Relaxed surfaces of Cu2SiSe2S (Cmc21)

Miller indices refer to the conventional cell with roughly a = 11.4 Å, b = 6.5 Å, c = 6.2 Å. A slab's termination, or an adsorbate's site, needn't be the most stable one. Unless it was free, the lattice is the bulk crystal's, which may come from another functional.

A (100) slab (8 Cu, 4 S, 8 Se and 4 Si atoms), relaxed in r2SCAN+rVV10:
24
Lattice="6.2042 0 0 0 6.5446 0 0 0 23.5583" pbc="T T F"
Se 0.72 1.204 7.011
Se 3.823 5.341 7.011
Cu 2.894 0.824 7.843
Cu 5.996 5.721 7.843
Si 0.147 2.19 8.919
Si 3.249 4.354 8.919
S 4.078 2.315 8.974
S 0.976 4.229 8.974
Cu 3.113 1.133 10.642
Cu 0.011 5.412 10.642
Se 0.747 1.144 10.821
Se 3.849 5.401 10.821
Se 3.849 2.128 12.737
Se 0.747 4.416 12.737
Cu 0.011 2.139 12.916
Cu 3.113 4.405 12.916
S 0.976 0.957 14.584
Si 3.249 1.082 14.639
Si 0.147 5.462 14.639
S 4.078 5.588 14.584
Cu 5.996 2.449 15.715
Cu 2.894 4.096 15.715
Se 3.823 2.068 16.547
Se 0.72 4.476 16.547

A (310) slab (16 Cu, 8 S, 16 Se and 8 Si atoms), relaxed in r2SCAN+rVV10:
48
Lattice="6.2042 0 0 0 11.3442 0 0 0 28.3664" pbc="T T F"
Se 4.129 11.145 7.116
S 1.049 9.074 8.043
Cu 0.214 11.13 8.09
Se 0.738 2.104 8.232
Si 2.839 10.008 8.534
Cu 2.811 1.045 8.697
Cu 0.097 9.424 10.086
Se 3.755 5.517 10.187
Se 3.93 9.228 10.333
Si 0.11 1.895 10.36
S 4.053 1.944 10.473
Cu 5.897 5.406 11.136
Cu 3.1 11.316 11.19
Se 0.724 0.005 11.431
Si 3.207 3.758 11.422
S 0.93 3.6 11.488
Se 0.707 7.523 11.531
Cu 3.086 7.343 11.617
Cu 6.16 3.84 13.515
Se 3.789 3.761 13.596
Se 3.79 11.255 13.557
Si 0.062 7.578 13.685
S 3.989 7.623 13.689
Cu 6.158 11.191 13.721
Cu 3.056 5.799 14.646
S 0.887 9.367 14.677
Si 3.164 9.412 14.681
Se 0.687 1.885 14.77
Se 0.688 5.735 14.809
Cu 3.058 1.806 14.851
Cu 6.188 9.648 16.75
Se 3.81 9.468 16.835
Si 0.105 1.888 16.945
S 4.032 2.046 16.878
Se 3.826 5.641 16.935
Cu 2.795 0.24 17.231
Cu 6.202 5.674 17.176
S 0.951 3.702 17.893
Si 3.212 3.751 18.006
Se 0.828 7.762 18.034
Se 0.653 0.129 18.18
Cu 3.199 7.566 18.28
Cu 5.913 4.601 19.67
Si 5.942 6.982 19.832
Se 3.84 3.542 20.134
Cu 3.316 5.86 20.276
S 4.151 7.917 20.323
Se 1.027 5.845 21.251

A (010) slab (16 Cu, 8 S, 16 Se and 8 Si atoms), relaxed in r2SCAN+rVV10:
48
Lattice="6.2042 0 0 0 11.3702 0 0 0 25.2395" pbc="T T F"
S 0.999 0 7.076
Se 0.643 3.845 7.102
Se 0.643 7.525 7.102
Cu 2.837 3.8 7.853
Cu 2.837 7.571 7.853
Se 4.079 1.838 8.009
Se 4.079 9.532 8.009
Si 2.783 0 8.095
Si 0.108 5.685 8.245
Cu 0.265 1.77 8.273
S 3.966 5.685 8.344
Cu 0.265 9.6 8.273
Cu 3.095 1.638 10.182
Cu 3.095 9.732 10.182
S 0.855 5.685 10.348
Si 3.129 5.685 10.373
Se 0.759 1.898 10.607
Se 0.759 9.472 10.607
Se 3.762 3.793 11.418
Se 3.762 7.577 11.418
Cu 6.124 4.01 11.538
Cu 6.124 7.36 11.538
Si 0.112 0 11.601
S 4.058 0 11.583
Si 3.214 0 13.638
S 0.956 0 13.656
Cu 3.022 4.01 13.701
Cu 3.022 7.36 13.701
Se 0.66 3.793 13.822
Se 0.66 7.577 13.822
Se 3.861 1.898 14.633
Se 3.861 9.472 14.633
Si 0.027 5.685 14.866
S 3.957 5.685 14.892
Cu 6.197 1.638 15.058
Cu 6.197 9.732 15.058
S 0.864 5.685 16.896
Cu 3.367 1.77 16.967
Si 3.21 5.685 16.994
Cu 3.367 9.6 16.967
Si 5.885 0 17.144
Se 0.977 1.838 17.23
Se 0.977 9.532 17.23
Cu 5.94 3.8 17.386
Cu 5.94 7.571 17.386
Se 3.746 3.845 18.138
Se 3.746 7.525 18.138
S 4.102 0 18.163

A (101) slab (16 Cu, 8 S, 16 Se and 8 Si atoms), relaxed in r2SCAN+rVV10 with the first 20 atoms held:
48
Lattice="6.5446 0 0 0 12.9528 0 0 0 24.4638" pbc="T T F"
Si 1.052 6.439 10.125
Si 2.22 12.916 10.125
Cu 5.412 1.51 10.865
S 5.55 6.042 10.852
Cu 4.405 7.986 10.865
S 4.267 12.519 10.852
Se 1.154 1.294 11.581
Se 2.118 7.771 11.581
Cu 2.139 3.493 11.948
Cu 1.133 9.97 11.948
Se 4.426 3.008 12.516
Se 5.391 9.484 12.516
Si 5.492 4.953 12.848
Si 4.325 11.43 12.848
Cu 1.133 0.024 13.588
S 0.995 4.556 13.575
Cu 2.139 6.5 13.588
S 2.277 11.033 13.575
Se 4.426 6.285 14.304
Se 5.391 12.761 14.304
Se 4.234 6.104 6.762
Se 5.583 12.58 6.762
Si 4.624 1.051 8.069
Si 5.193 7.527 8.069
S 2.447 0.942 8.174
S 0.825 7.418 8.174
Cu 1.216 2.701 8.793
Se 5.44 2.97 8.798
Cu 2.056 9.177 8.793
Se 4.377 9.446 8.798
Cu 4.339 5.492 9.039
Cu 5.478 11.968 9.039
Se 2.241 4.552 9.799
Se 1.031 11.029 9.799
Cu 4.592 2.101 14.722
Cu 5.225 8.577 14.722
Se 2.252 1.632 15.056
Se 1.02 8.108 15.056
Si 1.024 3.45 15.673
Si 2.249 9.926 15.673
Cu 4.255 4.579 15.913
Cu 5.562 11.055 15.913
S 5.689 2.976 16.437
Cu 1.766 6.455 16.353
S 4.128 9.452 16.437
Cu 1.506 12.932 16.353
Se 2.284 4.483 17.253
Se 0.988 10.96 17.253

A (113) slab (24 Cu, 12 S, 24 Se and 12 Si atoms), relaxed in r2SCAN+rVV10 with the first 26 atoms held:
72
Lattice="6.5596 0 0 3.2348 18.112 0 0 0 25.5879" pbc="T T F"
S 1.136 2.165 10.746
Si 4.372 8.226 10.956
S 5.393 10.177 11.127
Se 4.366 0.181 11.269
Si 8.687 16.331 11.303
Cu 1.215 6.267 11.573
Se 2.223 8.452 11.556
Cu 5.61 14.504 11.872
Se 4.277 16.544 11.907
Cu 4.184 4.662 12.159
Se 5.458 6.702 12.193
Cu 8.579 12.898 12.457
S 7.666 14.948 12.689
Si 1.107 2.897 12.899
S 2.129 4.848 13.07
Si 5.422 11.002 13.246
Se 4.336 12.965 13.212
Cu 4.51 0.938 13.516
Se 5.517 3.123 13.499
Cu 2.346 9.175 13.815
Se 7.572 11.215 13.85
Se 2.193 1.373 14.136
Cu 4.154 17.445 14.102
Cu 5.314 7.569 14.4
S 4.401 9.619 14.632
Si 7.637 15.68 14.842
Se 4.139 10.884 7.068
Se 5.379 1.043 7.356
S 2.071 2.561 7.452
Se 7.618 9.279 7.546
Si 0.914 0.874 8.017
Si 5.475 9.513 8.047
Se 5.351 17.089 7.993
Si 7.694 13.411 8.642
Cu 7.64 17.413 8.582
S 4.452 7.669 8.842
Cu 4.234 15.294 8.994
Cu 2.087 7.873 9.107
Se 1.188 5.584 9.189
Si 2.192 3.57 9.342
Cu 5.402 5.667 9.261
S 8.589 15.49 9.296
Cu 4.438 11.359 9.394
Cu 5.75 1.538 9.698
Cu 7.188 10.227 9.718
Se 5.566 13.546 9.669
Se 4.354 3.697 9.96
Cu 1.893 0.026 10.21
Se 2.169 12.014 10.229
S 8.651 17.626 15.005
Se 7.655 7.607 15.112
Si 2.087 5.562 15.273
Se 5.447 15.899 15.42
Cu 4.488 13.705 15.479
Se 4.323 5.719 15.661
Cu 5.732 3.681 15.83
Se 8.701 14.044 16.02
Cu 7.471 11.92 16.147
Cu 2.066 2.213 16.422
S 1.16 4.289 16.624
Si 4.433 10.52 16.866
Cu 7.516 8.925 17.031
S 5.426 12.359 16.952
Cu 4.698 7.416 17.056
Si 5.41 0.378 17.246
Se 4.361 2.36 17.203
Cu 5.807 17.119 17.377
Se 2.319 10.703 17.635
Cu 8.104 15.541 17.582
Se 0.986 0.662 17.904
Se 5.501 9.098 18.284
S 7.612 17.289 18.675

A (112) slab (16 Cu, 8 S, 16 Se and 8 Si atoms), relaxed in r2SCAN+rVV10 with the first 20 atoms held:
48
Lattice="6.5596 0 0 -0.03 12.9299 0 0 0 24.8413" pbc="T T F"
Se 2.223 8.504 10.475
S 1.136 2.167 10.619
Cu 2.05 0.105 10.698
Cu 1.215 6.347 10.82
Se 4.366 0.284 11.434
Se 5.458 6.87 11.368
Cu 4.184 4.848 11.64
Si 5.422 11.279 11.762
Se 1.012 11.58 12.328
S 2.129 5.168 12.513
Si 1.107 3.214 12.638
Cu 2.346 9.558 12.6
Se 5.517 3.528 13.196
S 4.401 10.12 13.341
Cu 5.314 8.059 13.42
Cu 4.51 1.37 13.542
Se 2.193 1.894 14.09
Se 1.071 8.238 14.156
Cu 0.889 12.801 14.362
Si 2.157 6.303 14.484
S 2.019 2.134 7.24
Se 5.286 0.599 7.397
S 4.661 7.532 7.854
Si 0.826 0.573 8.019
Se 2.043 11.68 8.241
Cu 2.808 6.57 8.534
Se 0.975 5.218 8.616
Cu 5.094 5.492 8.687
Si 2.141 3.335 9.013
Cu 4.193 12.205 9.081
Cu 0.906 10.118 9.471
Cu 5.764 1.42 9.638
Se 4.301 3.528 9.629
S 5.292 10.262 9.818
Si 4.406 8.188 9.852
Se 4.363 6.401 14.956
S 5.491 0.323 15.167
Si 4.379 11.32 15.466
Cu 5.73 4.2 15.565
Cu 1.021 9.899 15.815
S 1.156 5.242 16.019
Cu 4.669 8.35 16.019
Se 2.312 11.784 16.107
Cu 1.657 3.013 16.223
Si 5.841 2 16.712
Se 5.533 10.172 17.011
Se 4.099 3.292 17.076
Se 0.941 1.583 18.014

A (021) slab (16 Cu, 8 S, 16 Se and 8 Si atoms), relaxed in r2SCAN+rVV10 with the first 18 atoms held:
48
Lattice="9.0289 0 0 -1.8695 8.8332 0 0 0 25.3033" pbc="T T F"
Se 4.81 1.017 11.206
Se 7.161 3.917 11.206
S 0.465 6.941 11.435
S 3.317 4.629 11.747
Se 1.1 1.511 11.8
Se 5.908 7.444 11.8
Cu 3.286 2.45 12.331
Cu 5.443 5.111 12.331
Si -1.118 8.224 12.445
Cu 6.238 0.057 12.888
Cu 8.395 2.718 12.888
Si 1.776 5.878 12.859
Se 0.547 4.472 14.101
Se 2.897 7.372 14.101
S 7.1 1.564 14.329
S -0.946 8.085 14.642
Se 3.515 2.067 14.695
Se 5.865 4.967 14.695
Si -1.438 8.483 7.359
Se 2.551 0.29 8.175
Se 7.404 6.277 8.175
S 4.997 3.268 8.429
S 7.563 1.188 8.716
Se 1.073 4.029 8.747
Se 3.44 6.949 8.747
Cu 2.918 2.574 8.78
Cu 5.245 5.446 8.78
Cu 0.69 1.302 9.377
Cu 6.028 7.889 9.377
Si 3.002 4.884 9.53
Si 6.206 2.288 9.933
Cu -0.416 5.411 10.036
Cu 1.779 8.12 10.036
Si 5.538 2.829 15.43
Cu -0.912 5.845 15.425
Cu 1.252 8.515 15.425
Si 8.391 0.517 15.793
Cu 1.975 3.47 15.832
Cu 4.174 6.182 15.832
Se 0.521 1.963 17.058
Se 5.347 7.917 17.058
S 2.719 5.115 17.189
Si 1.107 6.42 17.259
Cu 5.393 0.481 17.36
Cu 7.805 3.458 17.36
S 5.688 2.708 17.504
Se -0.939 5.729 17.82
Se 1.36 8.566 17.82

A (110) slab (8 Cu, 4 S, 8 Se and 4 Si atoms), relaxed in r2SCAN+rVV10 with the first 8 atoms held:
24
Lattice="6.2042 0 0 0 6.5596 0 0 0 23.7597" pbc="T T F"
Cu 3.089 5.64 10.88
Si 0.078 1.107 10.968
S 4.009 1.136 11.018
Se 0.719 5.517 10.975
S 0.906 2.129 12.742
Si 3.18 2.157 12.792
Se 3.821 4.307 12.785
Cu 6.191 4.184 12.88
Se 3.86 1.02 6.926
S 0.948 5.322 6.961
Cu 5.998 0.475 7.749
Si 2.788 5.836 7.75
Cu 6.198 4.578 8.867
Cu 3.053 1.854 9.023
Se 3.841 4.295 8.975
Se 0.692 2.217 9.117
Se 3.794 1.048 14.642
Cu 6.155 1.411 14.737
Se 0.739 5.529 14.785
Cu 3.096 5.247 14.893
Cu 2.896 2.79 16.011
Si 5.89 3.988 16.01
Se 0.758 2.245 16.834
S 4.05 4.502 16.799
